Relaxed structures: Cmcm ZrSi2(010) on P41212 SiO2(001)

9 cells of ZrSi2(010) on 5 of SiO2(001), with [001] along [120]; the film is strained by +0.8% and +0.3% in the plane and −0.2% along its normal. The learned potential PET-MAD placed the film on the substrate, for up to three pairs of terminations. DFT then relaxed up to 6 Å on each side of the interface, with the rest of the substrate held and the rest of the film rigid, and the same atoms of each slab alone.

The strained slab of Cmcm ZrSi2(010) alone (72 Si and 36 Zr atoms), relaxed in r2SCAN+rVV10:
108
Lattice="4.9536 9.9073 0 -9.9073 4.9536 0 0 0 25.6" pbc="T T F"
Zr 0.182 0.588 6.554
Zr -3.121 2.239 6.554
Zr -6.423 3.89 6.554
Zr 1.833 3.89 6.554
Zr -1.469 5.541 6.554
Zr -4.772 7.193 6.554
Zr 3.484 7.193 6.554
Zr 0.182 8.844 6.554
Zr -3.121 10.495 6.554
Si -0.644 3.065 6.945
Si -3.946 4.716 6.945
Si -7.249 6.367 6.945
Si 1.007 6.367 6.945
Si -2.295 8.018 6.945
Si -5.598 9.669 6.945
Si 2.659 9.669 6.945
Si -0.644 11.321 6.945
Si -3.946 12.972 6.945
Si -1.469 1.413 8.627
Si -4.772 3.064 8.627
Si -8.074 4.716 8.627
Si 0.182 4.716 8.627
Si -3.121 6.367 8.627
Si -6.423 8.018 8.627
Si 1.833 8.018 8.627
Si -1.469 9.669 8.627
Si -4.772 11.321 8.627
Zr 1.007 2.239 9.506
Zr -2.295 3.89 9.506
Zr -5.597 5.541 9.506
Zr 2.659 5.541 9.506
Zr -0.644 7.192 9.506
Zr -3.946 8.844 9.506
Zr 4.31 8.844 9.506
Zr 1.007 10.495 9.506
Zr -2.295 12.146 9.506
Si 0.182 0.588 11.621
Si -3.121 2.239 11.621
Si -0.645 3.064 11.624
Si -6.423 3.89 11.621
Si 1.833 3.89 11.621
Si -3.947 4.715 11.624
Si -1.47 5.541 11.621
Si -7.25 6.367 11.624
Si 1.006 6.367 11.624
Si -4.772 7.192 11.621
Si 3.484 7.192 11.621
Si -2.296 8.018 11.624
Si 0.182 8.844 11.621
Si -5.598 9.669 11.624
Si 2.658 9.669 11.624
Si -3.121 10.495 11.621
Si -0.645 11.32 11.624
Si -3.947 12.971 11.624
Zr -1.468 1.414 13.758
Zr -4.77 3.065 13.758
Zr -8.072 4.716 13.758
Zr 0.184 4.716 13.758
Zr -3.119 6.367 13.758
Zr -6.421 8.018 13.758
Zr 1.835 8.018 13.758
Zr -1.468 9.67 13.758
Zr -4.77 11.321 13.758
Si 1.009 2.239 14.552
Si -2.294 3.89 14.552
Si -5.596 5.541 14.552
Si 2.66 5.541 14.552
Si -0.642 7.192 14.552
Si -3.945 8.844 14.552
Si 4.311 8.843 14.552
Si 1.009 10.495 14.552
Si -2.294 12.146 14.552
Si 0.184 0.587 16.105
Si -3.119 2.239 16.105
Si -6.421 3.89 16.105
Si 1.835 3.89 16.105
Si -1.468 5.541 16.105
Si -4.77 7.192 16.105
Si 3.486 7.192 16.105
Si 0.184 8.844 16.105
Si -3.119 10.495 16.105
Zr -0.641 3.064 16.841
Zr -3.944 4.715 16.841
Zr -7.246 6.366 16.841
Zr 1.01 6.366 16.841
Zr -2.293 8.017 16.841
Zr -5.595 9.669 16.841
Zr 2.661 9.669 16.841
Zr -0.641 11.32 16.841
Zr -3.944 12.971 16.841
Si -1.471 1.418 19.006
Si 1.004 2.231 19.007
Si -4.773 3.069 19.006
Si -2.298 3.882 19.007
Si -8.075 4.72 19.006
Si 0.181 4.72 19.006
Si -5.601 5.533 19.007
Si 2.655 5.533 19.007
Si -3.122 6.372 19.006
Si -0.647 7.185 19.007
Si -6.424 8.023 19.006
Si 1.832 8.023 19.006
Si -3.949 8.836 19.007
Si 4.307 8.836 19.007
Si -1.471 9.674 19.006
Si 1.004 10.487 19.007
Si -4.773 11.325 19.006
Si -2.298 12.138 19.007

The interface (110 O, 127 Si and 36 Zr atoms), relaxed in r2SCAN+rVV10:
273
Lattice="4.9536 9.9073 0 -9.9073 4.9536 0 0 0 46.08" pbc="T T F"
O -1.911 1.301 6.645
O -6.865 6.255 6.645
O -1.911 6.255 6.645
O 3.043 6.255 6.645
O -1.911 11.208 6.645
Si -8.001 5.896 7.571
Si -3.047 5.896 7.571
Si 1.906 5.896 7.571
Si -3.047 10.85 7.571
Si 1.906 10.85 7.571
O -8.646 4.457 7.871
O -3.693 4.457 7.871
O 1.261 4.457 7.871
O -3.693 9.41 7.871
O 1.261 9.41 7.871
O -3.732 1.936 8.642
O -8.686 6.889 8.642
O -3.732 6.889 8.642
O 1.221 6.889 8.642
O -3.732 11.843 8.642
Si -3.45 3.454 9.118
Si 1.504 3.454 9.118
Si -3.45 8.407 9.118
Si 1.504 8.407 9.118
Si -3.45 13.361 9.118
O -6.868 3.633 9.59
O -1.915 3.633 9.59
O -6.868 8.587 9.59
O -1.915 8.587 9.59
O 3.039 8.587 9.59
O -4.394 3.786 10.378
O 0.56 3.786 10.378
O -4.394 8.74 10.378
O 0.56 8.74 10.378
O -4.394 13.693 10.378
Si -5.921 3.989 10.845
Si -0.968 3.989 10.845
Si -5.922 8.943 10.845
Si -0.968 8.943 10.845
Si 3.986 8.942 10.845
O -6.139 5.525 11.289
O -1.185 5.525 11.289
O -6.139 10.479 11.289
O -1.185 10.478 11.289
O 3.769 10.479 11.289
O -1.302 3.046 12.11
O -6.256 7.999 12.11
O -1.303 7.999 12.11
O 3.651 7.999 12.11
O -1.303 12.953 12.11
Si -1.513 1.512 12.56
Si -6.466 6.466 12.56
Si -1.513 6.466 12.56
Si -6.466 11.42 12.56
Si -1.513 11.42 12.56
O -7.999 6.256 13.01
O -3.046 6.256 13.01
O 1.908 6.256 13.01
O -3.046 11.21 13.01
O 1.908 11.21 13.01
O -0.569 1.174 13.824
O -5.523 6.128 13.824
O -0.569 6.128 13.824
O -5.523 11.082 13.824
O -0.569 11.082 13.824
Si -8.943 5.918 14.274
Si -3.989 5.918 14.274
Si 0.964 5.918 14.274
Si -3.989 10.872 14.274
Si 0.964 10.872 14.274
O -8.733 4.385 14.723
O -3.779 4.385 14.723
O 1.174 4.385 14.723
O -3.779 9.338 14.723
O 1.174 9.338 14.723
O -3.651 1.908 15.537
O -8.605 6.862 15.537
O -3.651 6.862 15.537
O 1.302 6.862 15.537
O -3.651 11.815 15.537
Si -3.441 3.441 15.987
Si 1.512 3.441 15.987
Si -3.441 8.395 15.987
Si 1.513 8.395 15.987
Si -3.441 13.348 15.987
O -6.862 3.651 16.437
O -1.908 3.651 16.437
O -6.862 8.605 16.437
O -1.908 8.605 16.437
O 3.046 8.605 16.437
O -4.385 3.779 17.251
O 0.569 3.779 17.251
O -4.385 8.733 17.251
O 0.569 8.733 17.251
O -4.385 13.687 17.251
Si -5.918 3.989 17.701
Si -0.964 3.989 17.701
Si -5.918 8.943 17.701
Si -0.964 8.943 17.701
Si 3.989 8.943 17.701
O -6.128 5.523 18.151
O -1.174 5.523 18.151
O -6.128 10.476 18.151
O -1.174 10.476 18.151
O 3.779 10.476 18.151
O -1.302 3.046 18.965
O -6.256 7.999 18.965
O -1.303 7.999 18.965
O 3.651 7.999 18.965
O -1.303 12.953 18.965
Si -1.513 1.512 19.415
Si -6.466 6.466 19.415
Si -1.513 6.466 19.415
Si -6.466 11.42 19.415
Si -1.513 11.42 19.415
O -3.098 6.3 19.623
O 1.931 6.179 19.946
O -7.996 6.318 19.878
O -3.034 11.101 19.856
O 1.925 11.143 19.948
O -0.607 1.254 20.687
O -5.48 6.09 20.664
O -0.589 6.173 20.708
O -5.484 11.105 20.676
O -0.572 11.125 20.685
Si -3.893 5.888 20.945
Si -9.005 5.882 21.055
Si 0.942 5.949 21.217
Si -3.962 10.862 21.159
Si 0.936 10.924 21.222
O -3.467 4.374 21.307
O -3.978 14.198 21.257
O 0.994 4.42 21.771
O -3.835 9.37 21.774
O 0.999 9.439 21.855
O -3.385 6.826 22.147
O -3.477 11.867 22.333
O -3.72 2.051 22.432
O -8.746 6.73 22.404
O 1.363 6.945 22.42
Si -3.388 13.459 22.569
Si -3.326 3.591 22.724
O -6.817 4.108 22.66
Si 1.408 3.313 22.861
Si -3.397 8.266 22.862
O -6.886 8.338 23.028
Si 1.479 8.447 23.039
O -1.84 3.612 23.359
O -1.996 8.657 23.547
O 2.947 8.937 23.491
O -4.4 4.317 23.712
Si -5.917 4.93 23.747
O -4.293 13.846 23.847
Si -5.979 7.362 23.959
O -4.488 8.061 24.071
O 0.647 3.489 24.315
O 0.482 8.447 24.369
Si 4.158 8.628 24.582
O -1.369 6.364 24.75
Si -1.103 7.953 24.744
Si -1.01 3.389 24.785
O -5.979 11.988 24.915
O -6.596 4.549 25.142
O -1.303 1.799 25.252
O -6.512 7.606 25.477
Zr 0.011 0.603 26.698
Zr -1.403 5.494 26.68
Zr -2.883 2.217 26.812
Zr -7.971 8.662 26.758
Zr 3.58 7.171 26.885
Zr -4.841 7.253 26.895
Zr 0.252 8.807 26.885
Zr -6.424 3.918 26.98
Zr -3.086 10.527 27.028
Si -0.533 11.328 27.337
Si 1.083 6.274 27.422
Si -2.271 8.026 27.396
Si -3.89 4.71 27.459
Si 2.663 9.633 27.636
Si -3.904 12.986 27.602
Si -0.518 3.083 27.691
Si -5.548 9.675 27.656
Si -7.358 6.293 27.765
Si -3.077 6.334 29.023
Si -1.432 9.659 29.007
Si -1.438 1.399 29.123
Si -4.699 3.023 29.056
Si 0.258 4.736 29.129
Si 1.818 7.948 29.11
Si -6.399 7.996 29.143
Si -4.717 11.31 29.187
Si -8.089 4.663 29.274
Zr -2.256 3.883 29.934
Zr -5.549 5.502 29.949
Zr 2.709 5.52 29.939
Zr -0.633 7.162 29.916
Zr -3.91 8.801 29.928
Zr 4.305 8.819 29.946
Zr 1.037 10.459 29.907
Zr 1.028 2.227 29.959
Zr -2.25 12.114 29.958
Si 0.213 0.559 32.062
Si -3.089 2.211 32.062
Si -0.613 3.036 32.064
Si -6.391 3.862 32.062
Si 1.865 3.862 32.062
Si -3.915 4.687 32.064
Si -1.438 5.513 32.062
Si -7.218 6.338 32.064
Si 1.038 6.338 32.064
Si -4.74 7.164 32.062
Si 3.516 7.164 32.062
Si -2.264 7.989 32.064
Si 0.213 8.815 32.062
Si -5.567 9.641 32.064
Si 2.689 9.641 32.064
Si -3.089 10.467 32.062
Si -0.613 11.292 32.064
Si -3.915 12.943 32.064
Zr -1.436 1.385 34.198
Zr -4.738 3.037 34.198
Zr -8.041 4.688 34.198
Zr 0.215 4.688 34.198
Zr -3.087 6.339 34.198
Zr -6.389 7.99 34.198
Zr 1.867 7.99 34.198
Zr -1.436 9.641 34.198
Zr -4.738 11.293 34.198
Si 1.041 2.21 34.992
Si -2.262 3.862 34.992
Si -5.564 5.513 34.992
Si 2.692 5.513 34.992
Si -0.611 7.164 34.992
Si -3.913 8.815 34.992
Si 4.343 8.815 34.992
Si 1.041 10.466 34.992
Si -2.262 12.118 34.992
Si 0.215 0.559 36.545
Si -3.087 2.211 36.545
Si -6.389 3.862 36.545
Si 1.867 3.862 36.545
Si -1.436 5.513 36.545
Si -4.738 7.164 36.545
Si 3.518 7.164 36.545
Si 0.216 8.815 36.545
Si -3.087 10.467 36.545
Zr -0.61 3.035 37.282
Zr -3.912 4.687 37.282
Zr -7.215 6.338 37.282
Zr 1.042 6.338 37.282
Zr -2.261 7.989 37.282
Zr -5.563 9.64 37.282
Zr 2.693 9.64 37.282
Zr -0.61 11.292 37.282
Zr -3.912 12.943 37.282
Si -1.439 1.39 39.446
Si 1.036 2.203 39.448
Si -4.741 3.041 39.446
Si -2.266 3.854 39.448
Si -8.044 4.692 39.446
Si 0.212 4.692 39.446
Si -5.569 5.505 39.448
Si 2.687 5.505 39.448
Si -3.09 6.343 39.446
Si -0.615 7.156 39.448
Si -6.392 7.994 39.446
Si 1.864 7.994 39.446
Si -3.918 8.808 39.448
Si 4.338 8.808 39.448
Si -1.439 9.646 39.446
Si 1.036 10.459 39.448
Si -4.741 11.297 39.446
Si -2.266 12.11 39.448

The interface (110 O, 127 Si and 36 Zr atoms), relaxed in r2SCAN+rVV10:
273
Lattice="4.9536 9.9073 0 -9.9073 4.9536 0 0 0 46.08" pbc="T T F"
O -0.788 1.311 6.72
O -5.742 6.264 6.72
O -0.788 6.264 6.72
O -5.742 11.218 6.72
O -0.788 11.218 6.72
Si -9.432 5.897 7.464
Si -4.478 5.897 7.464
Si 0.475 5.897 7.464
Si -4.478 10.851 7.464
Si 0.475 10.851 7.464
O -8.805 4.433 7.631
O -3.851 4.433 7.631
O 1.103 4.433 7.631
O -3.851 9.386 7.631
O 1.103 9.386 7.631
O -3.611 1.916 8.4
O -8.564 6.87 8.4
O -3.611 6.87 8.4
O 1.343 6.87 8.4
O -3.611 11.824 8.4
Si -3.424 3.457 8.85
Si 1.529 3.457 8.85
Si -3.424 8.41 8.85
Si 1.529 8.41 8.85
Si -3.424 13.364 8.85
O -6.844 3.668 9.287
O -1.89 3.668 9.287
O -6.844 8.622 9.287
O -1.89 8.622 9.287
O 3.064 8.622 9.287
O -4.367 3.775 10.129
O 0.586 3.775 10.129
O -4.367 8.728 10.129
O 0.586 8.728 10.129
O -4.367 13.682 10.129
Si -5.907 3.99 10.562
Si -0.954 3.99 10.562
Si -5.907 8.944 10.562
Si -0.954 8.944 10.562
Si 4 8.944 10.562
O -6.117 5.529 11
O -1.163 5.529 11
O -6.117 10.483 11
O -1.163 10.483 11
O 3.79 10.483 11
O -1.302 3.046 11.82
O -6.256 7.999 11.82
O -1.303 7.999 11.82
O 3.651 7.999 11.82
O -1.303 12.953 11.82
Si -1.513 1.512 12.27
Si -6.466 6.466 12.27
Si -1.513 6.466 12.27
Si -6.466 11.42 12.27
Si -1.513 11.42 12.27
O -7.999 6.256 12.72
O -3.046 6.256 12.72
O 1.908 6.256 12.72
O -3.046 11.21 12.72
O 1.908 11.21 12.72
O -0.569 1.174 13.534
O -5.523 6.128 13.534
O -0.569 6.128 13.534
O -5.523 11.082 13.534
O -0.569 11.082 13.534
Si -8.943 5.918 13.984
Si -3.989 5.918 13.984
Si 0.964 5.918 13.984
Si -3.989 10.872 13.984
Si 0.964 10.872 13.984
O -8.733 4.385 14.434
O -3.779 4.385 14.434
O 1.174 4.385 14.434
O -3.779 9.338 14.434
O 1.174 9.338 14.434
O -3.651 1.908 15.248
O -8.605 6.862 15.248
O -3.651 6.862 15.248
O 1.302 6.862 15.248
O -3.651 11.815 15.248
Si -3.441 3.441 15.698
Si 1.512 3.441 15.698
Si -3.441 8.395 15.698
Si 1.513 8.395 15.698
Si -3.441 13.348 15.698
O -6.862 3.651 16.148
O -1.908 3.651 16.148
O -6.862 8.605 16.148
O -1.908 8.605 16.148
O 3.046 8.605 16.148
O -4.385 3.779 16.962
O 0.569 3.779 16.962
O -4.385 8.733 16.962
O 0.569 8.733 16.962
O -4.385 13.687 16.962
Si -5.918 3.989 17.412
Si -0.964 3.989 17.412
Si -5.918 8.943 17.412
Si -0.964 8.943 17.412
Si 3.989 8.943 17.412
O -6.128 5.523 17.861
O -1.174 5.523 17.861
O -6.128 10.476 17.861
O -1.174 10.476 17.861
O 3.779 10.476 17.861
O -1.302 3.046 18.675
O -6.256 7.999 18.675
O -1.303 7.999 18.675
O 3.651 7.999 18.675
O -1.303 12.953 18.675
Si -1.513 1.512 19.125
Si -6.466 6.466 19.125
Si -1.513 6.466 19.125
Si -6.466 11.42 19.125
Si -1.513 11.42 19.125
O 1.866 6.315 19.429
O -3.063 6.291 19.527
O -8.002 6.241 19.56
O -3.038 11.228 19.649
O 1.933 11.196 19.665
O -0.557 1.145 20.375
O -5.54 6.054 20.372
O -0.571 6.135 20.397
O -5.559 11.098 20.411
O -0.548 11.05 20.38
Si 0.999 5.915 20.719
Si -8.936 5.896 20.829
Si -3.993 5.866 20.77
Si -4.027 10.904 20.891
Si 0.965 10.882 20.929
O 1.282 4.348 21
O -3.665 4.343 21.165
O -8.699 4.383 21.332
O -3.878 9.358 21.331
O 1.208 9.38 21.488
O 1.467 6.812 21.974
O -3.737 6.798 22.052
O -8.601 6.88 22.065
O -3.73 1.974 22.183
O -3.747 11.84 22.182
Si 1.592 3.486 22.327
Si -3.423 3.519 22.538
Si -3.509 8.322 22.499
Si 1.557 8.288 22.631
Si -3.494 13.374 22.642
O -6.757 8.597 22.744
O -1.936 8.478 22.835
O -6.913 3.599 23.137
O -1.905 3.668 23.061
O 3.001 8.515 23.28
O 0.674 4.042 23.517
O -1.005 6.06 23.57
O -4.409 4.117 23.683
O 0.445 8.313 23.834
O -4.389 8.544 23.848
Si -1.025 7.637 23.865
O -4.438 13.818 23.88
Si -0.824 4.478 23.98
Si -5.99 8.659 24.175
Si -5.89 3.948 24.352
Si 3.957 8.99 24.537
O -1.346 0.717 24.77
O -6.203 10.152 24.817
O -6.385 5.392 25.029
O -1.696 7.825 25.329
Si -6.808 7.001 25.731
Si -0.662 12.359 26.179
Si -0.7 4.07 26.264
Si 2.832 10.636 26.294
Si -5.657 10.601 26.368
Si -2.225 8.916 26.566
Si -3.928 13.944 26.907
Si 1.107 7.339 27.029
Si -3.873 5.691 27.116
Zr 0.262 1.615 27.213
Zr 0.259 9.887 27.246
Zr -3.067 11.438 27.228
Zr -3.104 3.171 27.273
Zr -6.359 4.825 27.308
Zr 1.819 4.82 27.264
Zr -1.398 6.516 27.338
Zr -4.711 8.148 27.341
Zr 3.554 8.163 27.272
Si -1.405 2.359 29.364
Si 1.072 3.191 29.362
Si -4.724 3.995 29.413
Si -2.251 4.827 29.4
Si 0.237 5.646 29.402
Si -8.034 5.681 29.386
Si -5.546 6.486 29.411
Si 2.684 6.452 29.384
Si -3.062 7.315 29.425
Si -0.58 8.162 29.398
Si -6.393 8.969 29.372
Si 1.873 8.983 29.395
Si -3.896 9.803 29.378
Si 4.38 9.814 29.363
Si -1.407 10.627 29.372
Si 1.067 11.446 29.376
Si -4.711 12.26 29.391
Si -2.26 13.079 29.384
Zr -0.593 4.011 31.553
Zr -3.895 5.662 31.553
Zr -7.198 7.313 31.553
Zr 1.058 7.313 31.553
Zr -2.244 8.964 31.553
Zr -5.546 10.615 31.553
Zr 2.71 10.615 31.553
Zr -0.593 12.267 31.553
Zr -3.895 13.918 31.553
Si 0.233 1.534 32.347
Si -3.069 3.185 32.347
Si -6.372 4.836 32.347
Si 1.885 4.836 32.347
Si -1.418 6.487 32.347
Si -4.72 8.139 32.347
Si 3.536 8.138 32.347
Si 0.233 9.79 32.347
Si -3.069 11.441 32.347
Si -1.417 2.361 33.884
Si -4.72 4.012 33.884
Si -8.022 5.663 33.884
Si 0.234 5.663 33.884
Si -3.068 7.315 33.884
Si -6.371 8.966 33.884
Si 1.885 8.966 33.884
Si -1.417 10.617 33.884
Si -4.72 12.268 33.884
Zr 1.059 3.187 34.677
Zr -2.243 4.838 34.677
Zr -5.546 6.489 34.677
Zr 2.71 6.489 34.677
Zr -0.592 8.14 34.677
Zr -3.894 9.792 34.677
Zr 4.362 9.792 34.677
Zr 1.059 11.443 34.677
Zr -2.243 13.094 34.677
Si 0.233 1.537 36.825
Si -3.069 3.188 36.825
Si -0.59 4.014 36.823
Si -6.372 4.84 36.825
Si 1.884 4.84 36.825
Si -3.892 5.665 36.823
Si -1.418 6.491 36.825
Si -7.195 7.316 36.823
Si 1.062 7.316 36.823
Si -4.72 8.142 36.825
Si 3.536 8.142 36.825
Si -2.241 8.967 36.823
Si 0.233 9.793 36.825
Si -5.543 10.619 36.823
Si 2.713 10.619 36.823
Si -3.069 11.444 36.825
Si -0.59 12.27 36.823
Si -3.892 13.921 36.823
Zr -1.421 2.36 38.936
Zr -4.723 4.011 38.936
Zr -8.026 5.662 38.936
Zr 0.23 5.662 38.936
Zr -3.072 7.313 38.936
Zr -6.374 8.964 38.936
Zr 1.882 8.964 38.936
Zr -1.421 10.616 38.936
Zr -4.723 12.267 38.936
Si 1.055 3.184 39.502
Si -2.247 4.836 39.502
Si -5.55 6.487 39.502
Si 2.706 6.487 39.502
Si -0.596 8.138 39.502
Si -3.899 9.789 39.502
Si 4.358 9.789 39.502
Si 1.055 11.44 39.502
Si -2.247 13.092 39.502

The strained slab of Cmcm ZrSi2(010) alone (72 Si and 36 Zr atoms), relaxed in r2SCAN+rVV10:
108
Lattice="4.9536 9.9073 0 -9.9073 4.9536 0 0 0 25.92" pbc="T T F"
Si -0.653 3.835 6.614
Si -3.956 5.486 6.614
Si -7.258 7.138 6.614
Si 0.998 7.138 6.614
Si -2.305 8.789 6.614
Si -5.607 10.44 6.614
Si 2.649 10.44 6.614
Si -0.653 12.091 6.614
Si -3.956 13.743 6.614
Zr 0.172 1.358 7.138
Zr -3.13 3.01 7.138
Zr -6.433 4.661 7.138
Zr 1.823 4.661 7.138
Zr -1.479 6.312 7.138
Zr -4.782 7.963 7.138
Zr 3.475 7.963 7.138
Zr 0.172 9.614 7.138
Zr -3.13 11.266 7.138
Si -1.479 2.184 9.261
Si 0.997 3.01 9.255
Si -4.782 3.835 9.261
Si -2.305 4.661 9.255
Si -8.084 5.487 9.261
Si 0.172 5.487 9.261
Si -5.608 6.312 9.255
Si 2.648 6.312 9.255
Si -3.13 7.138 9.261
Si -0.654 7.964 9.255
Si -6.433 8.789 9.261
Si 1.823 8.789 9.261
Si -3.956 9.615 9.255
Si 4.3 9.615 9.255
Si -1.479 10.44 9.261
Si 0.997 11.266 9.255
Si -4.782 12.091 9.261
Si -2.305 12.917 9.255
Zr -0.653 3.836 11.399
Zr -3.956 5.487 11.399
Zr -7.258 7.138 11.399
Zr 0.998 7.138 11.399
Zr -2.305 8.789 11.399
Zr -5.607 10.44 11.399
Zr 2.649 10.44 11.399
Zr -0.653 12.092 11.399
Zr -3.956 13.743 11.399
Si 0.173 1.359 12.193
Si -3.13 3.01 12.193
Si -6.432 4.661 12.193
Si 1.824 4.661 12.193
Si -1.478 6.312 12.193
Si -4.781 7.963 12.193
Si 3.475 7.963 12.193
Si 0.173 9.615 12.193
Si -3.13 11.266 12.193
Si -1.478 2.186 13.73
Si -4.78 3.837 13.73
Si -8.083 5.488 13.73
Si 0.173 5.488 13.73
Si -3.129 7.14 13.73
Si -6.431 8.791 13.73
Si 1.825 8.791 13.73
Si -1.478 10.442 13.73
Si -4.78 12.093 13.73
Zr 0.999 3.012 14.522
Zr -2.304 4.663 14.522
Zr -5.606 6.314 14.522
Zr 2.65 6.314 14.522
Zr -0.653 7.965 14.522
Zr -3.955 9.617 14.522
Zr 4.301 9.617 14.522
Zr 0.999 11.268 14.522
Zr -2.304 12.919 14.522
Si 0.173 1.362 16.67
Si -3.13 3.013 16.67
Si -0.65 3.839 16.668
Si -6.432 4.665 16.67
Si 1.824 4.665 16.67
Si -3.953 5.49 16.668
Si -1.478 6.316 16.67
Si -7.255 7.141 16.668
Si 1.001 7.141 16.668
Si -4.781 7.967 16.67
Si 3.475 7.967 16.67
Si -2.301 8.792 16.668
Si 0.173 9.618 16.67
Si -5.604 10.444 16.668
Si 2.652 10.444 16.668
Si -3.13 11.269 16.67
Si -0.65 12.095 16.668
Si -3.953 13.746 16.668
Zr -1.481 2.184 18.781
Zr -4.784 3.836 18.781
Zr -8.086 5.487 18.781
Zr 0.17 5.487 18.781
Zr -3.133 7.138 18.781
Zr -6.435 8.789 18.781
Zr 1.821 8.789 18.781
Zr -1.481 10.441 18.781
Zr -4.784 12.092 18.781
Si 0.995 3.009 19.347
Si -2.308 4.661 19.347
Si -5.61 6.312 19.347
Si 2.646 6.312 19.347
Si -0.657 7.963 19.347
Si -3.959 9.614 19.347
Si 4.297 9.614 19.347
Si 0.995 11.265 19.347
Si -2.308 12.917 19.347
